Relaxed structures: P42/mnm MoO2(101) on F-43m HoNiSb(110)

4 cells of MoO2(101) on 4 of HoNiSb(110), with [1-1-1] along [1-1-2]; the film is strained by +3.7% and −2.5% in the plane and +0.1% along its normal. The learned potential PET-MAD placed the film on the substrate, for up to three pairs of terminations. DFT then relaxed up to 6 Å on each side of the interface, with the rest of the substrate held and the rest of the film rigid, and the same atoms of each slab alone.

The interface (40 Ho, 40 Mo, 40 Ni, 80 O and 40 Sb atoms), relaxed in r2SCAN+rVV10:
240
Lattice="4.4356 6.2729 0 -13.3069 6.2729 0 0 0 46.08" pbc="T T F"
Ho -6.656 3.187 6.622
Ho -2.221 3.187 6.622
Ho 2.215 3.186 6.622
Sb -11.089 6.335 6.565
Sb -6.654 6.335 6.565
Sb -2.218 6.335 6.565
Sb 2.218 6.335 6.565
Ho -6.656 9.46 6.622
Ni -0.004 1.501 6.817
Ni -8.875 7.774 6.817
Ni -4.439 7.774 6.817
Ni -0.004 7.774 6.817
Sb -4.438 3.149 8.861
Sb -0.002 3.149 8.861
Ni -6.654 4.68 8.88
Ni -2.218 4.68 8.88
Ni 2.217 4.68 8.88
Ho -8.871 6.272 8.885
Ho -4.435 6.272 8.885
Ho 0 6.272 8.885
Ho 4.436 6.272 8.885
Sb -8.873 9.422 8.861
Sb -4.438 9.422 8.861
Ni -6.654 10.953 8.88
Ni 0 1.568 11.12
Ho -6.653 3.136 11.12
Ho -2.218 3.136 11.12
Ho 2.218 3.136 11.12
Sb -11.089 6.273 11.12
Sb -6.653 6.273 11.12
Sb -2.218 6.273 11.12
Sb 2.218 6.273 11.12
Ni -8.871 7.841 11.12
Ni -4.436 7.841 11.12
Ni 0 7.841 11.12
Ho -6.653 9.409 11.12
Ho 0 0 13.338
Sb -4.436 3.136 13.338
Sb 0 3.136 13.338
Ni -6.653 4.705 13.338
Ni -2.218 4.705 13.338
Ni 2.218 4.705 13.338
Ho -8.871 6.273 13.338
Ho -4.436 6.273 13.338
Ho 0 6.273 13.338
Sb -8.871 9.409 13.338
Sb -4.436 9.409 13.338
Ni -6.653 10.978 13.338
Ni 0 1.568 15.556
Ho -6.653 3.136 15.556
Ho -2.218 3.136 15.556
Ho 2.218 3.136 15.556
Sb -11.089 6.273 15.556
Sb -6.653 6.273 15.556
Sb -2.218 6.273 15.556
Sb 2.218 6.273 15.556
Ni -8.871 7.841 15.556
Ni -4.436 7.841 15.556
Ni 0 7.841 15.556
Ho -6.653 9.409 15.556
Ho 0 0 17.774
Sb -4.436 3.136 17.774
Sb 0 3.136 17.774
Ni -6.653 4.705 17.774
Ni -2.218 4.705 17.774
Ni 2.218 4.705 17.774
Ho -8.871 6.273 17.774
Ho -4.436 6.273 17.774
Ho 0 6.273 17.774
Sb -8.871 9.409 17.774
Sb -4.436 9.409 17.774
Ni -6.653 10.978 17.774
Ni 0 1.568 19.991
Ho -6.653 3.136 19.991
Ho -2.218 3.136 19.991
Ho 2.218 3.136 19.991
Sb -11.089 6.273 19.991
Sb -6.653 6.273 19.991
Sb -2.218 6.273 19.991
Sb 2.218 6.273 19.991
Ni -8.871 7.841 19.991
Ni -4.436 7.841 19.991
Ni 0 7.841 19.991
Ho -6.653 9.409 19.991
Ho -0.007 0.016 22.235
Sb -4.414 3.132 22.206
Sb -0.032 3.141 22.206
Ni -6.657 4.699 22.202
Ni -2.217 4.698 22.177
Ni 2.224 4.718 22.192
Ho -8.845 6.286 22.231
Ho -4.469 6.26 22.193
Ho 0.016 6.278 22.212
Sb -8.853 9.425 22.195
Sb -4.444 9.401 22.2
Ni -6.645 11.005 22.183
Sb -2.265 6.341 24.311
Ho -6.642 3.185 24.402
Ho 2.178 3.166 24.352
Sb -11.07 6.367 24.397
Ni -4.469 7.803 24.401
Ni 0.045 7.846 24.404
Ni -8.842 7.898 24.4
Ho -6.619 9.512 24.434
Ni -0.004 1.556 24.507
Ho -2.212 3.234 24.49
Sb -6.642 6.317 24.529
Sb 2.242 6.311 24.513
Sb -8.921 9.628 26.371
Sb -4.383 9.281 26.475
Sb -4.5 2.957 26.575
Sb 0.047 3.116 26.625
Ni 2.187 4.627 26.678
Ni -6.829 4.782 26.749
Ho -0.201 6.126 26.662
Ho -8.958 6.466 26.847
Ho -4.31 6.034 27.006
Ho -13.079 6.264 27.03
Ni -6.569 10.426 27.36
Ni -2.2 3.933 27.494
O -2.187 6.013 27.716
O 3.075 6.565 28.646
O -9.19 7.689 28.643
O -12.091 7.34 28.698
O 0.254 6.037 28.816
O -6.449 9.156 28.767
O -5.06 4.723 28.892
O -3.36 9.645 28.99
Mo -0.527 1.997 29.141
Mo 1.86 5.008 29.06
Mo -8.278 9.508 29.074
Mo -6.897 5.166 29.234
Mo -4.678 8.453 29.196
Mo -3.672 3.451 29.255
Mo -10.582 6.298 29.315
Mo -1.488 6.725 29.385
O -0.734 8.38 29.844
O 0.385 3.576 29.915
O -6.321 6.826 29.909
O -3.441 7.04 29.932
O -10.113 10.091 29.87
O -8.996 5.4 29.978
O -7.498 11.258 30.02
O -2.349 2.284 30.059
O -1.352 5.563 30.909
O -0.226 0.913 30.988
O 1.603 5.902 31.033
O -10.684 7.512 31.008
O -8.029 8.68 30.963
O -6.792 4.096 31.065
O -3.885 4.325 31.089
O -5.097 9.056 31.104
Mo -12.103 6.074 31.731
Mo -9.847 9.148 31.725
Mo -2.068 1.284 31.769
Mo -5.399 2.984 31.797
Mo -8.714 4.476 31.785
Mo 0.172 4.491 31.772
Mo -3.207 6.044 31.77
Mo -6.543 7.692 31.761
O -3.855 1.921 32.331
O -1.114 3.026 32.322
O 1.692 3.512 32.346
O -10.511 5.088 32.344
O -7.786 6.185 32.312
O -4.988 6.638 32.338
O -2.236 7.755 32.297
O -8.916 10.864 32.313
O -5.21 4.051 33.424
O -2.488 5.153 33.375
O 0.313 5.628 33.39
O 3.044 6.686 33.406
O -11.894 7.195 33.396
O -9.168 8.255 33.358
O -6.353 8.772 33.409
O -3.601 9.844 33.401
Mo -0.959 4.153 33.961
Mo -4.285 5.723 33.961
Mo -7.613 7.29 33.961
Mo 1.26 7.291 33.961
Mo -10.938 8.86 33.961
Mo -2.068 8.858 33.961
Mo -5.394 10.428 33.961
Mo -8.722 11.994 33.961
O -2.34 2.723 34.68
O 0.528 3.06 34.74
O -8.993 5.86 34.68
O -6.125 6.197 34.74
O -3.449 7.428 34.68
O -0.581 7.765 34.74
O -10.102 10.564 34.68
O -7.234 10.901 34.74
O -4.087 4.718 35.701
O 1.457 6.286 35.701
O -10.741 7.854 35.701
O -5.196 9.422 35.701
O -0.118 0.385 35.755
O -6.771 3.522 35.755
O -1.227 5.09 35.755
O -7.88 8.226 35.755
Mo 0.734 2.003 36.494
Mo -2.616 3.709 36.494
Mo -5.92 5.14 36.494
Mo 2.928 5.278 36.494
Mo -0.375 6.708 36.494
Mo -9.27 6.846 36.494
Mo -3.725 8.414 36.494
Mo -7.029 9.844 36.494
O -3.841 2.145 37.048
O 1.704 3.713 37.048
O -10.494 5.282 37.048
O -4.95 6.85 37.048
O -1.042 2.702 37.065
O -7.696 5.838 37.065
O -2.151 7.406 37.065
O -8.805 10.543 37.065
O -5.311 4.215 38.188
O -2.516 4.802 38.181
O 0.234 5.783 38.188
O 3.029 6.37 38.181
O -11.964 7.351 38.188
O -9.169 7.939 38.181
O -6.42 8.919 38.188
O -3.625 9.507 38.181
Mo -0.41 1.919 38.68
Mo -3.682 3.145 38.652
Mo 1.863 4.713 38.652
Mo -7.063 5.055 38.68
Mo -10.335 6.282 38.652
Mo -1.519 6.624 38.68
Mo -4.79 7.85 38.652
Mo -8.172 9.76 38.68
O 0.558 3.356 39.361
O -6.096 6.493 39.361
O -0.551 8.061 39.361
O -7.205 11.197 39.361
O -2.17 2.41 39.451
O -8.823 5.546 39.451
O -3.279 7.115 39.451
O -9.932 10.251 39.451

The strained slab of P42/mnm MoO2(101) alone (40 Mo and 80 O atoms), relaxed in r2SCAN+rVV10:
120
Lattice="4.4356 6.2729 0 -13.3069 6.2729 0 0 0 24" pbc="T T F"
O -5.321 4.284 6.677
O -2.522 5.01 6.712
O 0.223 5.852 6.678
O 3.022 6.58 6.711
O -11.973 7.421 6.678
O -9.176 8.149 6.711
O -6.429 8.989 6.678
O -3.632 9.716 6.712
Mo -0.313 1.828 7.236
Mo -6.968 4.964 7.235
Mo -1.424 6.531 7.238
Mo -8.076 9.669 7.235
Mo -3.64 3.648 7.259
Mo 1.905 5.217 7.258
Mo -10.292 6.785 7.258
Mo -4.749 8.354 7.26
O -2.369 2.396 7.909
O 0.309 3.494 7.878
O -9.023 5.533 7.909
O -6.344 6.63 7.881
O -3.474 7.101 7.904
O -0.799 8.198 7.878
O -10.134 10.237 7.91
O -7.454 11.335 7.879
O -0.251 0.874 8.937
O -6.904 4.011 8.938
O -1.359 5.578 8.938
O -8.012 8.716 8.937
O -4.044 4.407 8.977
O 1.501 5.975 8.978
O -10.696 7.542 8.978
O -5.152 9.111 8.979
Mo -2.074 1.402 9.733
Mo -5.423 2.952 9.729
Mo -8.728 4.539 9.734
Mo 0.123 4.521 9.729
Mo -12.076 6.089 9.73
Mo -3.183 6.107 9.734
Mo -6.532 7.656 9.73
Mo -9.837 9.243 9.733
O -3.872 1.978 10.297
O -1.144 3.048 10.275
O 1.673 3.546 10.297
O -10.526 5.114 10.296
O -7.798 6.185 10.275
O -4.981 6.683 10.297
O -2.253 7.753 10.274
O -8.907 10.889 10.275
O -5.242 4.093 11.344
O -2.508 5.155 11.322
O 0.303 5.661 11.345
O 3.037 6.722 11.323
O -11.895 7.229 11.345
O -9.162 8.29 11.323
O -6.351 8.798 11.345
O -3.617 9.859 11.324
Mo -0.964 4.186 11.916
Mo -4.29 5.756 11.915
Mo -7.618 7.322 11.916
Mo 1.255 7.324 11.915
Mo -10.943 8.892 11.915
Mo -2.073 8.89 11.916
Mo -5.399 10.46 11.915
Mo -8.727 12.027 11.916
O -2.345 2.756 12.635
O -8.998 5.892 12.635
O -3.454 7.46 12.635
O -10.107 10.597 12.635
O 0.523 3.093 12.695
O -6.13 6.229 12.695
O -0.585 7.797 12.695
O -7.239 10.934 12.695
O -0.123 0.418 13.71
O -6.777 3.554 13.71
O -4.092 4.75 13.656
O -1.232 5.122 13.71
O 1.452 6.318 13.656
O -10.746 7.886 13.656
O -7.885 8.259 13.71
O -5.201 9.455 13.656
Mo 0.729 2.036 14.449
Mo -2.621 3.742 14.449
Mo -5.925 5.172 14.449
Mo 2.923 5.31 14.449
Mo -0.38 6.74 14.449
Mo -9.275 6.878 14.449
Mo -3.73 8.447 14.449
Mo -7.034 9.877 14.449
O -3.846 2.178 15.002
O -1.047 2.734 15.02
O 1.699 3.746 15.002
O -10.499 5.314 15.002
O -7.701 5.87 15.02
O -4.955 6.882 15.002
O -2.156 7.439 15.02
O -8.809 10.575 15.02
O -5.316 4.247 16.143
O -2.521 4.834 16.136
O 0.229 5.815 16.143
O 3.024 6.403 16.136
O -11.97 7.383 16.143
O -9.174 7.971 16.136
O -6.425 8.952 16.143
O -3.63 9.539 16.136
Mo -0.415 1.951 16.634
Mo -3.687 3.178 16.607
Mo 1.858 4.746 16.607
Mo -7.068 5.088 16.634
Mo -10.34 6.314 16.607
Mo -1.523 6.656 16.634
Mo -4.796 7.882 16.607
Mo -8.177 9.792 16.634
O 0.553 3.389 17.315
O -6.101 6.525 17.315
O -0.556 8.093 17.315
O -7.21 11.23 17.315
O -2.175 2.442 17.405
O -8.828 5.579 17.405
O -3.284 7.147 17.405
O -9.937 10.284 17.405
